Relaxed surfaces of Sc5Se6 (C2/m)

Miller indices refer to the conventional cell with roughly a = 12.2 Å, b = 5.4 Å, c = 7.7 Å, beta = 108.4°. A slab's termination, or an adsorbate's site, needn't be the most stable one. Unless it was free, the lattice is the bulk crystal's, which may come from another functional.

A (010) slab (20 Sc and 24 Se atoms), relaxed in r2SCAN:
44
Lattice="7.6645 0 0 3.801 11.5261 0 0 0 23.072" pbc="T T F"
Se 5.733 5.763 7.075
Se 1.851 2.012 7.341
Se 1.901 5.763 7.345
Se 9.614 9.514 7.341
Se 5.784 1.972 7.353
Se 5.682 9.554 7.353
Sc 0 0 7.635
Sc 3.847 3.83 7.666
Sc 7.618 3.898 7.69
Sc 3.847 7.628 7.69
Sc 7.618 7.696 7.666
Se 3.832 0 10.098
Sc 1.951 1.854 10.093
Sc 5.697 1.877 10.126
Sc 5.768 9.649 10.126
Sc 9.514 9.672 10.093
Se 0 0 10.2
Se 3.848 3.869 10.224
Sc 1.901 5.763 10.204
Se 7.617 7.657 10.224
Se 7.645 3.833 10.257
Se 3.821 7.693 10.257
Se 1.92 1.93 12.815
Se 5.717 1.894 12.848
Se 5.749 9.632 12.848
Se 9.545 9.596 12.815
Sc 0 0 12.868
Sc 3.868 3.886 12.946
Se 1.901 5.763 12.872
Sc 7.598 7.64 12.946
Sc 7.614 3.909 12.979
Se 5.733 5.763 12.974
Sc 3.852 7.617 12.979
Sc 1.947 1.865 15.381
Sc 5.718 1.933 15.406
Sc 1.901 5.763 15.437
Sc 5.748 9.593 15.406
Sc 9.519 9.661 15.381
Se 0 0 15.727
Se 3.781 3.791 15.719
Se 7.714 3.751 15.731
Se 7.684 7.735 15.719
Se 3.752 7.775 15.731
Se 3.832 0 15.997

A (20-1) slab (10 Sc and 12 Se atoms), relaxed in r2SCAN with the first 11 atoms held:
22
Lattice="5.448 0 0 2.724 8.1508 0 0 0 23.0948" pbc="T T F"
Sc 2.724 2.686 10.129
Sc 5.448 0.004 10.226
Se 5.448 2.708 10.169
Se 2.724 5.42 10.178
Sc 5.448 5.42 10.178
Se 5.448 8.132 10.186
Sc 5.448 2.624 12.903
Se 2.724 2.729 12.869
Se 5.448 5.38 12.905
Sc 2.724 5.485 12.871
Se 2.724 8.13 12.887
Se 2.724 2.702 7.436
Se 5.448 5.552 7.393
Se 2.724 8.03 7.413
Sc 2.724 0.108 7.592
Sc 2.724 5.327 7.617
Sc 2.724 2.659 15.426
Sc 5.448 5.456 15.439
Sc 2.724 8.125 15.417
Se 5.448 2.708 15.776
Se 2.724 5.404 15.773
Se 5.448 8.131 16.006

A (130) slab (30 Sc and 36 Se atoms), relaxed in r2SCAN with the first 25 atoms held:
66
Lattice="7.6645 0 0 -1.9629 17.5024 0 0 0 25.3657" pbc="T T F"
Se 1.877 14.122 10.74
Se 5.701 14.167 10.733
Sc 3.801 12.234 11.038
Se 1.901 10.3 11.342
Se 5.725 10.345 11.335
Sc -0.067 8.417 11.639
Sc 3.851 8.377 11.645
Se 1.901 6.541 11.935
Se 5.733 6.541 11.935
Sc -0.05 4.705 12.224
Sc 3.868 4.664 12.23
Se 5.74 2.736 12.534
Se 1.9 2.781 12.527
Sc 0 0.848 12.832
Se 3.801 16.417 13.136
Se -0.039 16.462 13.129
Sc 1.833 14.534 13.433
Sc 5.752 14.493 13.439
Se -0.031 12.657 13.729
Se 3.801 12.657 13.729
Sc 1.851 10.821 14.018
Sc 5.769 10.781 14.024
Se -0.024 8.853 14.328
Se 3.801 8.898 14.321
Sc 1.901 6.965 14.625
Se 0.025 15.407 7.602
Se 3.757 15.371 7.605
Sc 5.713 16.953 7.755
Se -0.04 11.652 7.917
Se 3.817 11.706 8.2
Sc 1.859 13.586 8.249
Sc 5.749 13.602 8.241
Sc 1.864 9.935 8.814
Sc 5.742 9.88 8.828
Se 0.01 8.005 8.857
Se 3.763 8.034 8.851
Se 0.03 4.17 9.442
Se 3.797 4.21 9.444
Sc 1.898 6.127 9.418
Se 3.84 0.476 9.827
Sc 1.95 2.36 9.994
Sc 5.704 2.414 10.003
Se -0.003 0.475 10.118
Sc 3.76 16.106 10.349
Sc -0.005 16.071 10.375
Se -0.011 5.043 14.88
Se 3.831 5.074 14.88
Sc 5.705 3.128 15.326
Sc 1.942 3.11 15.371
Se 0.003 1.238 15.633
Sc -0.023 16.828 15.659
Sc 3.755 16.875 15.651
Se 3.819 1.233 15.776
Sc 3.802 13.081 16.247
Se 1.903 15.009 16.196
Se 5.666 15.043 16.194
Sc 3.847 9.289 16.843
Sc -0.045 9.357 16.83
Se 1.939 11.177 16.809
Se 5.696 11.216 16.801
Sc -0.041 5.532 17.407
Sc 3.855 5.53 17.413
Se 1.89 7.501 17.446
Se 5.748 7.559 17.721
Se 1.904 3.849 17.943
Se 5.744 3.807 17.93

A (201) slab (30 Sc and 36 Se atoms), relaxed in r2SCAN:
66
Lattice="10.8959 0 0 -2.724 11.167 0 0 0 26.7664" pbc="T T F"
Se 8.165 3.538 7.42
Se 0.095 6.047 8.036
Se 5.346 6.047 8.04
Sc 8.172 5.917 8.255
Sc 2.719 6.341 8.448
Se 8.167 8.671 8.379
Se 2.727 8.87 8.383
Sc 5.479 8.546 8.995
Sc -0.027 8.555 8.992
Se 2.715 0.047 9.276
Se 8.176 0.032 9.312
Sc 8.181 11.089 9.623
Sc 5.43 0.024 9.672
Sc 8.178 2.681 9.791
Se 0.044 2.625 10.014
Se 5.401 2.669 10.034
Sc 2.717 2.464 10.318
Se 2.721 5.184 10.75
Sc 0.005 5.315 10.712
Sc 5.441 5.335 10.725
Se 8.173 5.274 10.767
Se -0.018 7.882 11.437
Se 5.468 7.895 11.448
Sc -0.007 10.492 12.032
Se 2.729 10.482 12.113
Sc 5.458 10.495 12.057
Se 8.169 10.454 12.099
Se 8.172 2.005 12.568
Sc -0.022 1.973 12.745
Sc 5.468 1.987 12.768
Se 2.721 1.926 12.861
Se -0.003 4.594 13.377
Sc 2.724 4.602 13.383
Se 5.451 4.61 13.389
Sc 8.172 4.602 13.383
Se 2.727 7.279 13.905
Sc -0.02 7.217 13.998
Sc 5.47 7.231 14.021
Se 8.172 7.199 14.198
Se -0.005 9.889 14.653
Sc 2.731 9.879 14.735
Se 5.451 9.918 14.667
Sc 8.162 9.876 14.709
Se -0.02 1.309 15.319
Se 5.466 1.322 15.329
Sc 0.007 3.869 16.041
Se 8.171 3.93 15.999
Se 2.727 4.02 16.017
Sc 5.443 3.889 16.054
Sc 2.731 6.74 16.448
Se 0.047 6.535 16.732
Se 5.404 6.579 16.752
Sc 8.166 6.524 16.975
Sc 0.018 9.181 17.095
Sc 5.439 9.282 17.143
Se 2.733 9.157 17.49
Se 8.168 9.172 17.454
Sc 5.475 0.649 17.775
Sc -0.031 0.658 17.772
Sc 2.729 2.863 18.318
Se 2.721 0.334 18.384
Se 8.177 0.533 18.387
Sc 8.172 3.287 18.511
Se 0.102 3.157 18.726
Se 5.353 3.157 18.731
Se 8.179 5.666 19.346

A (40-3) slab (25 Sc and 30 Se atoms), relaxed in r2SCAN with the first 25 atoms held:
55
Lattice="5.448 0 0 2.724 19.7889 0 0 0 27.9716" pbc="T T F"
Se 5.448 9.704 11.593
Sc 2.724 1.112 11.914
Se 5.448 1.123 11.958
Sc 5.448 12.243 12.333
Se 2.724 12.354 12.329
Se 2.724 3.729 12.709
Sc 5.448 3.729 12.709
Se 5.448 14.893 13.089
Sc 2.724 15.004 13.086
Sc 2.724 6.346 13.504
Se 5.448 6.335 13.461
Se 2.724 17.543 13.825
Sc 5.448 8.951 14.146
Se 2.724 8.962 14.19
Sc 5.448 0.293 14.565
Se 2.724 0.404 14.561
Sc 2.724 11.568 14.941
Se 5.448 11.568 14.941
Se 5.448 2.943 15.322
Sc 2.724 3.054 15.318
Se 2.724 14.174 15.693
Sc 5.448 14.185 15.737
Se 2.724 5.593 16.057
Sc 2.724 16.79 16.378
Se 5.448 16.801 16.422
Se 2.724 5.378 7.418
Sc 5.448 5.593 7.86
Se 5.448 8.14 8.101
Sc 2.724 7.915 8.496
Se 2.724 10.685 8.594
Sc 5.448 10.541 9.207
Se 5.448 13.211 9.586
Sc 2.724 13.054 9.894
Se 5.448 4.399 10.106
Sc 2.724 4.793 10.106
Se 2.724 15.749 10.309
Sc 5.448 15.731 10.668
Sc 5.448 7.158 10.788
Se 5.448 18.451 10.753
Se 2.724 7.287 10.994
Sc 2.724 18.246 11.396
Sc 2.724 8.112 16.64
Se 5.448 8.299 16.871
Se 2.724 19.383 17.155
Sc 5.448 19.443 17.218
Sc 5.448 10.951 17.435
Se 2.724 10.667 17.58
Se 2.724 2.279 17.888
Sc 5.448 2.06 18.065
Se 5.448 13.414 18.311
Sc 5.448 15.954 18.877
Se 2.724 16.103 19.089
Sc 2.724 18.773 19.708
Se 5.448 18.473 19.815
Se 5.448 1.394 20.457

A (40-3) slab (40 Sc and 48 Se atoms), relaxed in r2SCAN with the first 26 atoms held:
88
Lattice="5.448 0 0 2.724 19.7889 0 0 0 34.6679" pbc="T T F"
Sc 2.724 11.568 14.941
Se 5.448 11.568 14.941
Se 5.448 2.943 15.322
Sc 2.724 3.054 15.318
Se 2.724 14.174 15.693
Sc 5.448 14.185 15.737
Se 2.724 5.593 16.057
Sc 2.724 16.79 16.378
Se 5.448 16.801 16.422
Sc 2.724 8.133 16.797
Se 5.448 8.243 16.793
Se 2.724 19.407 17.173
Sc 5.448 19.407 17.173
Sc 5.448 10.893 17.55
Se 2.724 10.782 17.554
Se 2.724 2.224 17.925
Sc 5.448 2.235 17.969
Se 5.448 13.432 18.29
Sc 2.724 4.841 18.61
Se 5.448 4.851 18.654
Sc 5.448 15.972 19.029
Se 2.724 16.082 19.025
Se 2.724 7.458 19.406
Sc 5.448 7.458 19.406
Se 5.448 18.622 19.786
Sc 2.724 18.732 19.782
Se 2.724 5.436 7.383
Sc 5.448 5.666 7.85
Se 5.448 8.212 8.076
Sc 2.724 7.952 8.5
Se 2.724 10.715 8.628
Sc 5.448 10.565 9.24
Se 5.448 13.228 9.6
Sc 2.724 13.066 9.945
Se 5.448 4.443 10.093
Sc 2.724 4.909 10.058
Se 2.724 15.751 10.302
Sc 5.448 7.223 10.733
Sc 5.448 15.714 10.705
Se 5.448 18.408 10.819
Se 2.724 7.35 11.016
Sc 2.724 18.21 11.419
Se 5.448 9.767 11.647
Se 5.448 1.101 11.837
Sc 2.724 0.961 12.134
Sc 5.448 12.333 12.3
Se 2.724 12.337 12.39
Se 2.724 3.681 12.575
Sc 5.448 3.738 12.714
Sc 2.724 15.031 13.038
Se 5.448 14.951 13.158
Se 5.448 6.339 13.413
Sc 2.724 6.294 13.5
Se 2.724 17.537 13.862
Sc 5.448 8.931 14.147
Se 2.724 8.954 14.21
Sc 5.448 0.304 14.519
Se 2.724 0.362 14.615
Se 5.448 10.062 20.142
Sc 2.724 10.063 20.225
Se 5.448 1.486 20.519
Se 2.724 12.71 20.798
Sc 5.448 12.677 20.864
Sc 5.448 4.036 21.231
Se 2.724 4.178 21.281
Se 5.448 15.305 21.599
Sc 2.724 15.288 21.666
Se 5.448 6.679 22.063
Sc 2.724 6.863 22.105
Se 2.724 17.888 22.369
Sc 5.448 17.873 22.469
Se 2.724 9.39 22.781
Se 2.724 0.739 23.032
Sc 5.448 0.691 23.077
Sc 2.724 11.936 23.302
Se 5.448 12.029 23.562
Se 5.448 3.306 23.833
Sc 2.724 3.351 23.916
Sc 5.448 14.682 24.103
Se 2.724 14.437 24.285
Se 2.724 5.989 24.621
Sc 5.448 5.766 24.777
Se 5.448 17.136 25.017
Sc 5.448 19.689 25.516
Se 5.448 0.019 25.752
Sc 5.448 2.681 26.391
Se 2.724 2.391 26.503
Se 5.448 5.082 27.16

A (40-3) slab (50 Sc and 60 Se atoms), relaxed in r2SCAN:
110
Lattice="10.8959 0 0 2.724 19.7889 0 0 0 26.0605" pbc="T T F"
Se 8.174 2.044 7.388
Se 5.448 13.191 7.7
Se 10.894 13.171 7.692
Se 10.975 4.642 8.119
Se 5.366 4.661 8.075
Sc 2.721 13.339 8.118
Sc 8.172 13.33 8.113
Sc 8.181 4.382 8.299
Sc 2.721 4.773 8.473
Se 2.728 15.86 8.454
Se 8.167 15.853 8.455
Se 8.174 7.039 8.842
Sc 5.446 15.693 8.81
Sc 10.898 15.67 8.805
Se 5.446 18.421 8.946
Se 2.72 7.256 8.962
Se 10.896 18.328 8.986
Sc 5.479 7.17 9.146
Sc 10.863 7.156 9.161
Sc 2.718 18.257 9.549
Sc 8.177 18.272 9.539
Se 5.478 9.713 9.614
Se 10.865 9.705 9.62
Sc 8.173 1.081 9.723
Se 5.412 1.123 9.968
Se 10.933 1.126 9.985
Sc 2.725 0.94 10.277
Sc 10.898 12.242 10.314
Sc 5.446 12.251 10.32
Se 2.724 12.327 10.454
Se 8.172 12.344 10.459
Sc 5.414 3.756 10.696
Se 2.718 3.67 10.798
Se 8.178 3.691 10.799
Sc 10.926 3.744 10.781
Sc 2.723 15.025 11.155
Sc 8.171 15.028 11.171
Se 5.447 14.894 11.255
Se 10.895 14.88 11.252
Se 5.454 6.326 11.614
Se 10.89 6.322 11.639
Sc 2.723 6.356 11.587
Sc 8.173 6.394 11.557
Se 2.728 17.539 11.986
Se 8.169 17.547 11.958
Sc 5.452 8.989 12.183
Sc 10.892 8.985 12.187
Se 2.724 8.977 12.284
Se 8.171 8.979 12.268
Sc 10.875 0.309 12.632
Se 8.173 0.417 12.601
Sc 5.468 0.311 12.652
Se 2.723 0.346 12.766
Sc 2.725 11.582 13.023
Se 5.448 11.568 13.03
Sc 8.171 11.554 13.037
Se 10.896 11.568 13.03
Se 5.449 3.001 13.295
Sc 2.704 3.036 13.409
Sc 8.193 3.039 13.428
Se 10.895 2.93 13.46
Se 2.725 14.157 13.793
Se 8.172 14.16 13.776
Sc 5.444 14.147 13.878
Sc 10.9 14.151 13.873
Se 2.727 5.589 14.102
Se 8.168 5.597 14.075
Se 5.441 16.81 14.446
Se 10.902 16.814 14.421
Sc 2.723 16.742 14.504
Sc 8.173 16.78 14.474
Se 5.449 8.242 14.805
Se 10.896 8.256 14.808
Sc 2.725 8.108 14.889
Sc 8.173 8.111 14.906
Se 2.718 19.445 15.261
Sc 10.866 19.392 15.279
Se 8.178 19.466 15.263
Sc 5.482 19.38 15.364
Se 2.724 10.792 15.602
Se 8.172 10.809 15.607
Sc 5.45 10.885 15.741
Sc 10.894 10.894 15.746
Sc 5.447 2.407 15.783
Se 2.76 2.225 16.093
Se 8.135 2.221 16.076
Sc 10.895 2.266 16.338
Se 5.418 13.423 16.446
Se 10.926 13.431 16.441
Sc 2.719 4.864 16.522
Sc 8.178 4.879 16.512
Sc 5.417 15.966 16.914
Sc 10.929 15.98 16.899
Se 5.45 4.715 17.115
Se 10.896 4.808 17.075
Se 8.176 15.88 17.098
Se 2.722 16.097 17.218
Sc 5.45 7.443 17.251
Sc 10.894 7.466 17.255
Se 2.729 7.283 17.606
Se 8.168 7.276 17.606
Sc 8.175 18.363 17.587
Sc 2.715 18.754 17.761
Sc 2.724 9.806 17.948
Sc 8.175 9.797 17.942
Se 10.817 18.494 17.942
Se 5.53 18.475 17.985
Se 5.448 9.945 18.36
Se 10.898 9.965 18.368
Se 10.894 1.303 18.672
